Relaxed structures from a DFT study of interstitial N at the Σ5 (310)[001] symmetric tilt grain boundary in θ-CuAl2

They can include metastable forms and reference structures, such as a clean host or a free molecule. Learned potentials proposed many of the starting structures, and made any amorphous part.

A periodic cell (Al112Cu56N), relaxed in r2SCAN with the first 28 atoms held:
169
Lattice="9.5995 0 0 -2.3999 9.4891 0 0 0 26.7024" pbc="T T T"
Cu 1.197 1.057 0
Cu 3.603 1.057 0
Cu 5.996 1.057 0
Cu 8.403 1.057 0
Al 0 3.394 0
Al 4.8 3.394 0
Al 2.4 5.23 0
Al 7.2 5.23 0
Al 0 6.384 0
Al 4.8 6.384 0
Al 2.4 8.301 0
Al 7.2 8.301 0
Al 0 8.804 1.514
Al 4.8 8.804 1.514
Al 2.4 2.554 1.641
Al 7.2 2.554 1.641
Cu -1.173 4.744 1.987
Cu 1.174 4.744 1.987
Cu 3.627 4.744 1.987
Cu 5.973 4.744 1.987
Cu -1.173 4.744 24.716
Cu 1.174 4.744 24.716
Cu 3.627 4.744 24.716
Cu 5.973 4.744 24.716
Al 2.4 2.554 25.062
Al 7.2 2.554 25.062
Al 0 8.804 25.188
Al 4.8 8.804 25.188
Al 0.002 0.727 2.248
Al 4.802 0.73 2.241
Al 2.403 6.945 2.273
Al 7.199 6.945 2.273
Al -0.006 3.114 3.515
Al 4.797 3.113 3.511
Al -0.003 6.303 3.608
Al 4.8 6.298 3.621
Cu -1.198 8.553 3.79
Cu 1.194 8.561 3.778
Cu 3.608 8.562 3.783
Cu 5.995 8.557 3.789
Al 2.39 1.306 4.066
Al 7.204 1.308 4.065
Al 2.399 4.489 4.206
Al 7.2 4.499 4.214
Al 4.794 0.62 5.413
Al 2.4 6.931 5.353
Al 7.191 6.932 5.392
Al -0.003 0.583 5.461
Cu 1.19 2.82 5.728
Cu 3.59 2.839 5.726
Cu 5.994 2.841 5.725
Cu 8.386 2.815 5.734
Al -0.031 5.058 5.98
Al 4.781 5.088 6.015
Al -0.007 8.283 6.043
Al 4.79 8.28 6.051
Al 2.394 1.192 7.283
Al 7.168 1.199 7.302
Al 2.378 4.41 7.329
Al 7.176 4.409 7.343
Cu 1.174 6.623 7.536
Cu -1.21 6.65 7.642
Cu 3.562 6.679 7.64
Cu 5.976 6.652 7.625
Al 2.408 8.941 7.791
Al 7.16 8.88 7.892
Al -0.014 2.48 7.956
Al 4.789 2.581 7.958
Al -0.066 4.885 9.087
Al 4.781 5.006 9.153
Al 0.027 8.225 9.177
Al 4.776 8.165 9.294
Cu 3.567 1.01 9.524
Cu 1.184 0.888 9.576
Cu 5.958 0.895 9.564
Cu 8.357 0.909 9.569
Al 2.358 3.196 9.717
Al 7.163 3.168 9.746
Al 2.315 6.258 9.789
Al 7.159 6.373 9.85
N 1.157 7.547 10.531
Al -0.051 2.493 11.101
Al 4.764 2.544 11.084
Al 7.154 8.754 11.126
Al 2.315 8.879 11.17
Cu 1.198 4.621 11.403
Cu 5.998 4.724 11.389
Cu 3.536 4.769 11.374
Cu 8.354 4.756 11.35
Al 4.786 6.93 11.727
Al -0.007 6.877 11.844
Al 7.163 0.692 11.853
Al 2.314 0.804 11.898
Cu -1.239 8.433 13.343
Cu 3.536 8.42 13.344
Al -0.063 1.176 13.392
Al 4.758 1.202 13.381
Al 7.162 3.106 13.387
Al 4.749 4.23 13.366
Al -0.057 4.297 13.376
Al 2.376 6.081 13.412
Al 7.134 6.09 13.373
Cu 5.954 8.427 13.368
Al 2.319 3.121 13.456
Cu 1.151 8.478 13.469
Al 2.345 0.704 14.908
Al 7.156 0.671 14.883
Al -0.069 6.926 15.012
Al 4.747 6.936 15.003
Cu 1.176 4.746 15.377
Cu 3.525 4.745 15.357
Cu 5.975 4.749 15.356
Cu 8.321 4.732 15.362
Al -0.033 2.541 15.642
Al 2.375 8.766 15.643
Al 7.158 8.751 15.609
Al 4.762 2.547 15.658
Al 2.364 6.368 16.893
Al 7.166 6.367 16.888
Al 2.356 3.18 16.99
Al 7.157 3.185 16.99
Cu 1.169 0.915 17.162
Cu 3.561 0.931 17.175
Cu 5.972 0.928 17.16
Cu 8.362 0.926 17.16
Al 4.767 8.181 17.444
Al -0.032 8.179 17.455
Al -0.041 4.987 17.592
Al 4.76 4.991 17.584
Al -0.018 2.548 18.745
Al 4.781 2.56 18.749
Al 2.37 8.889 18.83
Al 7.168 8.889 18.834
Cu -1.227 6.656 19.103
Cu 1.172 6.652 19.104
Cu 3.574 6.657 19.103
Cu 5.97 6.655 19.096
Al 2.378 1.197 19.426
Al 7.176 1.197 19.418
Al 2.383 4.408 19.367
Al 7.182 4.41 19.367
Al -0.021 5.073 20.711
Al 4.781 5.074 20.712
Al -0.016 8.286 20.66
Al 4.785 8.288 20.66
Cu 1.19 2.831 20.98
Cu 3.589 2.827 20.978
Cu 5.992 2.832 20.979
Cu 8.389 2.826 20.978
Al -0.005 0.593 21.249
Al 4.797 0.596 21.246
Al 2.385 6.932 21.335
Al 7.181 6.934 21.334
Al 2.399 4.495 22.491
Al 7.194 4.496 22.492
Al 2.394 1.304 22.631
Al 7.193 1.303 22.63
Cu -1.199 8.56 22.919
Cu 1.192 8.562 22.919
Cu 3.601 8.561 22.918
Cu 5.992 8.562 22.92
Al -0.001 6.304 23.089
Al 4.8 6.303 23.088
Al -0.004 3.115 23.191
Al 4.796 3.115 23.19
Al 2.398 6.946 24.432
Al 7.198 6.946 24.433
Al -0.001 0.725 24.46
Al 4.801 0.726 24.459

A periodic cell (Al112Cu56N), relaxed in r2SCAN with the first 28 atoms held:
169
Lattice="9.5995 0 0 -2.3999 9.4891 0 0 0 26.7024" pbc="T T T"
Cu 1.197 1.057 0
Cu 3.603 1.057 0
Cu 5.996 1.057 0
Cu 8.403 1.057 0
Al 0 3.394 0
Al 4.8 3.394 0
Al 2.4 5.23 0
Al 7.2 5.23 0
Al 0 6.384 0
Al 4.8 6.384 0
Al 2.4 8.301 0
Al 7.2 8.301 0
Al 0 8.804 1.514
Al 4.8 8.804 1.514
Al 2.4 2.554 1.641
Al 7.2 2.554 1.641
Cu -1.173 4.744 1.987
Cu 1.174 4.744 1.987
Cu 3.627 4.744 1.987
Cu 5.973 4.744 1.987
Cu -1.173 4.744 24.716
Cu 1.174 4.744 24.716
Cu 3.627 4.744 24.716
Cu 5.973 4.744 24.716
Al 2.4 2.554 25.062
Al 7.2 2.554 25.062
Al 0 8.804 25.188
Al 4.8 8.804 25.188
Al 0.003 0.73 2.243
Al 4.8 0.729 2.247
Al 2.397 6.95 2.274
Al 7.202 6.949 2.275
Al -0.002 3.115 3.52
Al 4.795 3.117 3.522
Al -0.002 6.305 3.614
Al 4.797 6.305 3.615
Cu -1.195 8.567 3.789
Cu 1.194 8.564 3.797
Cu 3.601 8.562 3.787
Cu 5.994 8.565 3.788
Al 2.402 1.311 4.076
Al 7.199 1.306 4.077
Al 2.398 4.495 4.219
Al 7.201 4.5 4.214
Al 2.39 6.934 5.378
Al 7.193 6.936 5.37
Al -0.002 0.593 5.463
Al 4.797 0.594 5.469
Cu 1.199 2.827 5.739
Cu 3.593 2.826 5.742
Cu 5.997 2.834 5.731
Cu 8.396 2.831 5.732
Al -0.001 5.075 5.997
Al 4.783 5.076 6
Al 4.789 8.284 6.043
Al -0.009 8.295 6.061
Al 2.39 1.205 7.327
Al 7.181 1.197 7.278
Al 7.191 4.414 7.334
Al 2.389 4.402 7.361
Cu 1.184 6.646 7.62
Cu -1.211 6.652 7.602
Cu 3.581 6.663 7.613
Cu 5.984 6.655 7.604
Al 2.358 8.898 7.894
Al 7.191 8.889 7.888
Al -0.011 2.549 7.97
Al 4.782 2.553 7.97
Al -0.015 4.99 9.149
Al 4.763 5.004 9.123
Al 4.771 8.192 9.238
Al -0.026 8.179 9.26
Cu 5.971 0.92 9.517
Cu 8.356 0.919 9.526
Cu 1.177 0.924 9.588
Cu 3.564 0.951 9.626
Al 7.19 3.196 9.702
Al 2.365 3.185 9.753
Al 2.361 6.372 9.843
Al 7.194 6.394 9.811
Al -0.077 2.515 11.042
Al 4.877 2.603 11.034
Al 2.294 8.761 11.109
Al 7.104 8.778 11.115
Cu 6 4.805 11.321
Cu 1.174 4.707 11.42
Cu 3.531 4.742 11.351
Cu 8.333 4.737 11.358
Al -0.088 6.917 11.671
Al 4.688 6.99 11.665
Al 7.075 0.658 11.789
Al 2.283 0.589 11.86
Al 6.932 3.045 13.343
Al 4.658 1.228 13.355
Al 9.301 1.168 13.352
N 2.772 1.668 13.357
Al 2.411 3.461 13.355
Al -0.154 4.014 13.354
Al 4.794 4.626 13.353
Al 7.178 6.073 13.351
Al 2.321 6.166 13.35
Cu 1.095 8.293 13.352
Cu -1.333 8.38 13.354
Cu 5.872 8.409 13.352
Cu 3.469 8.478 13.354
Al 2.28 0.585 14.849
Al 7.072 0.659 14.915
Al -0.09 6.917 15.036
Al 4.688 6.99 15.039
Cu 1.171 4.71 15.285
Cu 8.329 4.741 15.347
Cu 3.529 4.746 15.354
Cu 5.998 4.807 15.385
Al 2.289 8.763 15.6
Al 7.1 8.78 15.589
Al -0.08 2.52 15.664
Al 4.872 2.605 15.675
Al 2.354 6.372 16.863
Al 7.191 6.396 16.896
Al 2.358 3.185 16.951
Al 7.185 3.199 17.006
Cu 1.17 0.925 17.114
Cu 3.558 0.951 17.081
Cu 5.965 0.921 17.188
Cu 8.349 0.922 17.175
Al -0.027 8.181 17.447
Al 4.77 8.196 17.466
Al -0.02 4.994 17.556
Al 4.764 5.004 17.584
Al -0.015 2.55 18.734
Al 4.777 2.554 18.732
Al 2.349 8.899 18.812
Al 7.183 8.892 18.816
Cu 1.181 6.645 19.086
Cu -1.215 6.656 19.104
Cu 3.577 6.665 19.091
Cu 5.979 6.658 19.1
Al 2.387 4.403 19.342
Al 2.384 1.204 19.378
Al 7.178 1.197 19.426
Al 7.188 4.418 19.371
Al -0.008 8.296 20.642
Al -0.006 5.077 20.709
Al 4.779 5.078 20.706
Al 4.788 8.287 20.661
Cu 1.196 2.828 20.963
Cu 3.59 2.826 20.96
Cu 5.993 2.837 20.972
Cu 8.392 2.832 20.97
Al -0.006 0.594 21.238
Al 4.794 0.595 21.235
Al 2.385 6.935 21.326
Al 7.187 6.937 21.334
Al 2.398 4.495 22.484
Al 7.2 4.499 22.49
Al 2.397 1.31 22.627
Al 7.194 1.307 22.624
Cu -1.197 8.566 22.912
Cu 1.192 8.564 22.909
Cu 3.6 8.563 22.915
Cu 5.993 8.566 22.917
Al 0 6.304 23.087
Al 4.799 6.307 23.087
Al -0.005 3.119 23.181
Al 4.795 3.119 23.181
Al 2.397 6.949 24.428
Al 7.198 6.947 24.427
Al 0.001 0.731 24.458
Al 4.8 0.727 24.455

A periodic cell (Al112Cu56N), relaxed in r2SCAN with the first 28 atoms held:
169
Lattice="9.5995 0 0 -2.3999 9.4891 0 0 0 26.7024" pbc="T T T"
Cu 1.197 1.057 0
Cu 3.603 1.057 0
Cu 5.996 1.057 0
Cu 8.403 1.057 0
Al 0 3.394 0
Al 4.8 3.394 0
Al 2.4 5.23 0
Al 7.2 5.23 0
Al 0 6.384 0
Al 4.8 6.384 0
Al 2.4 8.301 0
Al 7.2 8.301 0
Al 0 8.804 1.514
Al 4.8 8.804 1.514
Al 2.4 2.554 1.641
Al 7.2 2.554 1.641
Cu -1.173 4.744 1.987
Cu 1.174 4.744 1.987
Cu 3.627 4.744 1.987
Cu 5.973 4.744 1.987
Cu -1.173 4.744 24.716
Cu 1.174 4.744 24.716
Cu 3.627 4.744 24.716
Cu 5.973 4.744 24.716
Al 2.4 2.554 25.062
Al 7.2 2.554 25.062
Al 0 8.804 25.188
Al 4.8 8.804 25.188
Al 0.005 0.721 2.241
Al 4.801 0.722 2.241
Al 2.404 6.944 2.268
Al 7.206 6.944 2.267
Al 0.003 3.106 3.506
Al 4.801 3.108 3.506
Al 0.003 6.297 3.614
Al 4.802 6.295 3.614
Cu -1.192 8.551 3.782
Cu 1.201 8.551 3.778
Cu 3.609 8.553 3.783
Cu 5.998 8.552 3.783
Al 2.407 1.293 4.066
Al 7.208 1.294 4.067
Al 2.402 4.487 4.209
Al 7.203 4.484 4.208
Al 4.803 0.584 5.444
Al 2.399 6.924 5.368
Al 7.2 6.918 5.368
Al 0.006 0.58 5.45
Cu 1.203 2.817 5.716
Cu 3.602 2.817 5.718
Cu 6.004 2.817 5.717
Cu 8.401 2.814 5.721
Al 0 5.055 5.991
Al 4.803 5.056 5.99
Al 0 8.253 6.035
Al 4.799 8.267 6.041
Al 2.399 1.171 7.25
Al 7.195 1.182 7.269
Al 2.398 4.385 7.335
Al 7.199 4.38 7.344
Cu -1.2 6.619 7.605
Cu 1.197 6.622 7.602
Cu 3.598 6.625 7.596
Cu 5.997 6.63 7.602
Al 2.398 8.855 7.848
Al -0.001 2.539 7.948
Al 4.8 2.538 7.949
Al 7.2 8.853 7.857
Al -0.009 4.963 9.143
Al 4.804 4.975 9.124
Al 4.792 8.169 9.219
Al -0.007 8.139 9.257
Cu 1.196 0.89 9.493
Cu 3.6 0.885 9.482
Cu 6.003 0.903 9.521
Cu 8.389 0.899 9.518
Al 2.394 3.144 9.711
Al 7.214 3.172 9.728
Al 2.398 6.336 9.815
Al 7.216 6.34 9.824
Al 0.01 2.497 11.01
Al 4.815 2.538 11.009
Al 2.416 8.719 11.061
Al 7.18 8.725 11.068
Cu 3.578 4.723 11.329
Cu 6.038 4.738 11.349
Cu 1.212 4.712 11.364
Cu 8.382 4.692 11.435
Al 4.805 6.991 11.641
Al 2.382 0.511 11.68
Al -0.01 6.903 11.692
Al 7.203 0.685 11.789
Al 2.566 3.013 12.948
Al 4.815 1.118 13.226
Al 0.028 1.19 13.336
Al 7.239 6.147 13.347
Cu 1.214 8.345 13.341
Cu 3.594 8.429 13.349
Cu 6.002 8.49 13.336
Al 7.054 3.211 13.371
Al 0.065 4.002 13.386
Al 4.774 4.772 13.369
Al 2.326 6.049 13.379
Cu -1.188 8.459 13.356
N 3.55 2.056 14.244
Al 7.187 0.732 14.84
Al 2.45 0.646 14.922
Al -0.023 6.945 15.029
Al 4.85 7.056 15.062
Cu 8.347 4.761 15.299
Cu 5.987 4.742 15.369
Cu 1.193 4.77 15.378
Cu 3.545 4.932 15.444
Al 2.389 8.731 15.635
Al 7.182 8.793 15.602
Al -0.031 2.556 15.673
Al 4.64 2.652 15.68
Al 7.165 6.386 16.878
Al 7.164 3.212 16.97
Al 2.316 6.421 16.952
Cu 1.175 0.951 17.144
Cu 5.941 0.985 17.088
Cu 8.349 0.952 17.14
Al 2.316 3.256 17.067
Cu 3.554 0.928 17.224
Al -0.036 8.198 17.456
Al 4.748 8.247 17.5
Al -0.056 5.015 17.584
Al 4.755 5.029 17.618
Al -0.036 2.563 18.747
Al 4.754 2.579 18.74
Al 2.355 8.911 18.837
Al 7.162 8.925 18.826
Cu -1.244 6.682 19.1
Cu 1.147 6.673 19.139
Cu 3.56 6.692 19.13
Cu 5.961 6.688 19.101
Al 2.357 1.21 19.438
Al 7.151 1.221 19.387
Al 7.167 4.433 19.358
Al 2.365 4.452 19.42
Al -0.048 5.085 20.719
Al 4.774 5.098 20.72
Al -0.029 8.299 20.677
Al 4.775 8.323 20.664
Cu 1.172 2.844 20.989
Cu 3.575 2.842 20.985
Cu 5.977 2.847 20.965
Cu 8.371 2.836 20.969
Al -0.016 0.606 21.248
Al 4.782 0.61 21.257
Al 7.167 6.944 21.337
Al 2.375 6.95 21.355
Al 2.389 4.504 22.496
Al 7.19 4.507 22.489
Al 2.379 1.312 22.63
Al 7.182 1.317 22.624
Cu -1.208 8.566 22.922
Cu 1.185 8.573 22.933
Cu 3.594 8.574 22.919
Cu 5.985 8.575 22.922
Al -0.006 6.31 23.093
Al 4.797 6.315 23.096
Al -0.017 3.12 23.19
Al 4.793 3.12 23.187
Al 2.4 6.949 24.432
Al 7.189 6.948 24.431
Al -0.001 0.735 24.463
Al 4.8 0.734 24.463

A periodic cell (Al112Cu56N), relaxed in r2SCAN with the first 28 atoms held:
169
Lattice="9.5995 0 0 -2.3999 9.4891 0 0 0 26.7024" pbc="T T T"
Cu 1.197 1.057 0
Cu 3.603 1.057 0
Cu 5.996 1.057 0
Cu 8.403 1.057 0
Al 0 3.394 0
Al 4.8 3.394 0
Al 2.4 5.23 0
Al 7.2 5.23 0
Al 0 6.384 0
Al 4.8 6.384 0
Al 2.4 8.301 0
Al 7.2 8.301 0
Al 0 8.804 1.514
Al 4.8 8.804 1.514
Al 2.4 2.554 1.641
Al 7.2 2.554 1.641
Cu -1.173 4.744 1.987
Cu 1.174 4.744 1.987
Cu 3.627 4.744 1.987
Cu 5.973 4.744 1.987
Cu -1.173 4.744 24.716
Cu 1.174 4.744 24.716
Cu 3.627 4.744 24.716
Cu 5.973 4.744 24.716
Al 2.4 2.554 25.062
Al 7.2 2.554 25.062
Al 0 8.804 25.188
Al 4.8 8.804 25.188
Al 0.002 0.727 2.241
Al 4.8 0.726 2.246
Al 2.4 6.948 2.275
Al 7.201 6.948 2.271
Al -0.006 3.114 3.509
Al 4.799 3.115 3.513
Al -0.002 6.304 3.612
Al 4.798 6.305 3.615
Cu -1.195 8.56 3.782
Cu 1.196 8.562 3.796
Cu 3.604 8.561 3.788
Cu 5.996 8.561 3.786
Al 2.405 1.306 4.076
Al 7.204 1.302 4.074
Al 2.397 4.499 4.208
Al 7.202 4.499 4.21
Al 2.395 6.928 5.38
Al 7.194 6.929 5.373
Al -0.004 0.596 5.45
Al 4.8 0.592 5.469
Cu 1.194 2.84 5.708
Cu 3.599 2.832 5.728
Cu 6.001 2.832 5.721
Cu 8.394 2.833 5.728
Al -0.012 5.083 5.994
Al 4.801 5.08 5.996
Al -0.009 8.272 6.049
Al 4.798 8.267 6.044
Al 2.357 1.202 7.244
Al 7.207 1.19 7.261
Al 2.389 4.427 7.299
Al 7.19 4.401 7.353
Cu -1.214 6.65 7.611
Cu 1.183 6.646 7.622
Cu 3.587 6.648 7.623
Cu 5.987 6.644 7.62
Al 2.404 8.858 7.886
Al 7.182 8.881 7.867
Al -0.014 2.551 7.951
Al 4.811 2.57 7.951
Al -0.024 4.997 9.142
Al 4.766 4.994 9.137
Al 4.782 8.15 9.292
Al -0.031 8.175 9.255
Cu 3.567 0.929 9.402
Cu 1.185 0.926 9.54
Cu 6.029 0.904 9.483
Cu 8.397 0.901 9.531
Al 2.314 3.232 9.65
Al 7.189 3.156 9.728
Al 7.179 6.346 9.838
Al 2.371 6.411 9.864
Al 4.767 2.575 10.924
Al -0.04 2.512 11.088
Al 7.181 8.711 11.083
Al 2.368 8.845 11.155
Cu 1.172 4.746 11.376
Cu 3.514 4.702 11.351
Cu 5.981 4.706 11.386
Cu 8.331 4.714 11.366
N 3.913 1.049 11.684
Al -0.046 6.935 11.73
Al 4.74 6.894 11.731
Al 7.22 0.617 11.808
Al 2.095 0.822 11.925
Al 4.788 1.114 13.371
Al -0.143 1.187 13.408
Al 7.095 3.041 13.37
Al -0.082 4.25 13.371
Al 4.706 4.246 13.366
Al 2.359 6.043 13.356
Al 7.137 6.061 13.359
Cu -1.237 8.444 13.356
Cu 3.553 8.393 13.368
Cu 5.969 8.386 13.358
Cu 1.155 8.268 13.497
Al 2.302 3.126 13.719
Al 2.351 0.617 14.908
Al 7.161 0.615 14.913
Al 4.756 6.923 15.019
Al -0.148 6.896 15.07
Cu 5.961 4.729 15.353
Cu 8.298 4.712 15.364
Cu 1.154 4.752 15.374
Cu 3.52 4.755 15.394
Al 4.751 2.528 15.611
Al 7.153 8.745 15.621
Al 2.376 8.756 15.638
Al -0.066 2.53 15.664
Al 2.354 6.37 16.902
Al 7.15 6.357 16.887
Al 2.353 3.163 16.978
Al 7.144 3.171 16.987
Cu 1.164 0.906 17.158
Cu 3.56 0.923 17.161
Cu 5.962 0.926 17.156
Cu 8.356 0.912 17.179
Al -0.035 8.18 17.474
Al 4.761 8.18 17.456
Al -0.05 4.987 17.593
Al 4.755 4.985 17.595
Al -0.027 2.543 18.745
Al 4.778 2.544 18.748
Al 2.364 8.887 18.835
Al 7.161 8.88 18.84
Cu -1.235 6.648 19.11
Cu 1.165 6.645 19.109
Cu 5.966 6.645 19.097
Cu 3.569 6.656 19.112
Al 2.375 1.191 19.418
Al 7.173 1.193 19.422
Al 2.377 4.405 19.36
Al 7.178 4.402 19.368
Al -0.029 5.067 20.714
Al 4.776 5.069 20.713
Al -0.019 8.284 20.66
Al 4.782 8.285 20.659
Cu 1.187 2.828 20.972
Cu 3.584 2.824 20.973
Cu 5.987 2.827 20.979
Cu 8.384 2.823 20.981
Al -0.013 0.593 21.249
Al 4.79 0.596 21.248
Al 2.38 6.933 21.338
Al 7.177 6.932 21.336
Al 2.394 4.489 22.49
Al 7.195 4.491 22.492
Al 2.389 1.304 22.629
Al 7.188 1.304 22.635
Cu -1.202 8.56 22.917
Cu 1.189 8.561 22.92
Cu 3.598 8.559 22.918
Cu 5.988 8.561 22.92
Al -0.002 6.303 23.089
Al 4.8 6.303 23.088
Al -0.006 3.115 23.19
Al 4.792 3.114 23.188
Al 2.398 6.945 24.432
Al 7.196 6.946 24.433
Al -0.002 0.727 24.46
Al 4.798 0.727 24.458

A periodic cell (Al112Cu56N), relaxed in r2SCAN with the first 28 atoms held:
169
Lattice="9.5995 0 0 -2.3999 9.4891 0 0 0 26.7024" pbc="T T T"
Cu 1.197 1.057 0
Cu 3.603 1.057 0
Cu 5.996 1.057 0
Cu 8.403 1.057 0
Al 0 3.394 0
Al 4.8 3.394 0
Al 2.4 5.23 0
Al 7.2 5.23 0
Al 0 6.384 0
Al 4.8 6.384 0
Al 2.4 8.301 0
Al 7.2 8.301 0
Al 0 8.804 1.514
Al 4.8 8.804 1.514
Al 2.4 2.554 1.641
Al 7.2 2.554 1.641
Cu -1.173 4.744 1.987
Cu 1.174 4.744 1.987
Cu 3.627 4.744 1.987
Cu 5.973 4.744 1.987
Cu -1.173 4.744 24.716
Cu 1.174 4.744 24.716
Cu 3.627 4.744 24.716
Cu 5.973 4.744 24.716
Al 2.4 2.554 25.062
Al 7.2 2.554 25.062
Al 0 8.804 25.188
Al 4.8 8.804 25.188
Al 0.001 0.73 2.242
Al 4.799 0.732 2.241
Al 2.399 6.945 2.272
Al 7.199 6.944 2.272
Al -0.003 3.114 3.509
Al 4.797 3.118 3.515
Al 0 6.303 3.612
Al 4.797 6.302 3.613
Cu -1.198 8.561 3.782
Cu 1.193 8.563 3.782
Cu 3.601 8.561 3.782
Cu 5.992 8.561 3.783
Al 2.402 1.305 4.072
Al 7.2 1.305 4.073
Al 2.4 4.498 4.21
Al 7.2 4.496 4.211
Al 2.388 6.938 5.369
Al 7.188 6.934 5.367
Al -0.003 0.593 5.453
Al 4.795 0.593 5.458
Cu 1.196 2.829 5.718
Cu 3.594 2.828 5.725
Cu 5.997 2.828 5.725
Cu 8.394 2.827 5.722
Al -0.01 5.074 5.989
Al 4.789 5.072 5.992
Al -0.011 8.289 6.041
Al 4.789 8.287 6.042
Al 2.389 1.198 7.281
Al 7.185 1.197 7.283
Al 2.389 4.41 7.328
Al 7.186 4.41 7.331
Cu -1.218 6.655 7.597
Cu 1.181 6.655 7.6
Cu 3.583 6.655 7.6
Cu 5.979 6.654 7.602
Al 2.381 8.889 7.873
Al 7.18 8.889 7.869
Al -0.012 2.546 7.95
Al 4.786 2.548 7.956
Al -0.02 4.99 9.108
Al 4.777 4.988 9.118
Al -0.025 8.181 9.248
Al 4.775 8.175 9.257
Cu 1.185 0.925 9.537
Cu 3.575 0.924 9.542
Cu 5.981 0.921 9.547
Cu 8.372 0.921 9.537
Al 2.384 3.186 9.703
Al 7.17 3.181 9.712
Al 2.382 6.373 9.813
Al 7.177 6.367 9.811
Al -0.023 2.554 11.017
Al 4.773 2.536 11.072
Al 7.18 8.745 11.067
Al 2.376 8.755 11.087
Cu 1.205 4.75 11.332
Cu 3.547 4.734 11.342
Cu 6.003 4.737 11.342
Cu 8.351 4.742 11.334
Al -0.02 6.937 11.68
Al 4.767 6.926 11.69
Al 2.386 0.684 11.81
Al 7.172 0.68 11.809
Al -0.017 1.166 13.262
Al 4.778 1.173 13.333
Al 7.164 3.111 13.326
Al -0.002 4.224 13.303
Al 4.78 4.313 13.342
Al 2.366 6.087 13.334
Al 7.169 6.108 13.303
Cu -1.224 8.427 13.314
Cu 1.18 8.419 13.334
Cu 3.569 8.424 13.339
Cu 5.972 8.432 13.311
Al 2.411 3.095 13.351
Al 2.372 0.681 14.848
Al 7.173 0.685 14.835
Al -0.039 6.942 14.971
Al 4.775 6.924 14.958
Cu 8.324 4.767 15.221
Cu 1.165 4.73 15.343
Cu 3.525 4.741 15.321
Cu 5.991 4.736 15.358
Al -0.004 2.476 15.494
Al 7.178 8.795 15.53
Al 4.733 2.534 15.593
Al 2.365 8.771 15.587
Al 7.204 3.126 16.826
Al 7.114 6.471 16.796
Al 2.363 6.374 16.854
Al 2.368 3.189 16.955
Cu 8.344 0.849 17.089
Cu 3.552 0.926 17.138
Cu 5.967 0.947 17.145
Cu 1.147 0.965 17.135
Al -0.055 8.207 17.415
Al 4.737 8.156 17.417
Al -0.099 5.127 17.484
Al 4.737 4.993 17.553
N 8.363 3.784 18.161
Al 4.748 2.555 18.725
Al -0.094 2.425 18.794
Al 2.348 8.879 18.802
Al 7.127 8.916 18.815
Cu 1.143 6.633 19.075
Cu 3.553 6.648 19.079
Cu 5.97 6.626 19.06
Cu -1.239 6.76 19.099
Al 2.378 4.406 19.346
Al 2.377 1.207 19.4
Al 7.109 1.083 19.456
Al 7.22 4.482 19.485
Al 4.752 5.075 20.7
Al 4.777 8.219 20.67
Al -0.014 8.313 20.663
Al 0.015 5.145 20.808
Cu 5.989 2.832 20.936
Cu 1.16 2.859 20.945
Cu 3.574 2.828 20.964
Cu 8.372 2.798 21.06
Al -0.028 0.596 21.249
Al 4.78 0.595 21.237
Al 2.363 6.94 21.321
Al 7.19 6.932 21.328
Al 2.393 4.49 22.49
Al 7.198 4.497 22.495
Al 2.376 1.32 22.613
Al 7.162 1.289 22.649
Cu -1.208 8.572 22.913
Cu 1.187 8.58 22.922
Cu 3.588 8.555 22.915
Cu 5.981 8.556 22.913
Al -0.004 6.339 23.142
Al 4.792 6.299 23.085
Al 0.008 3.105 23.214
Al 4.792 3.121 23.17
Al 2.398 6.949 24.435
Al 7.181 6.952 24.437
Al -0.001 0.716 24.467
Al 4.798 0.737 24.458
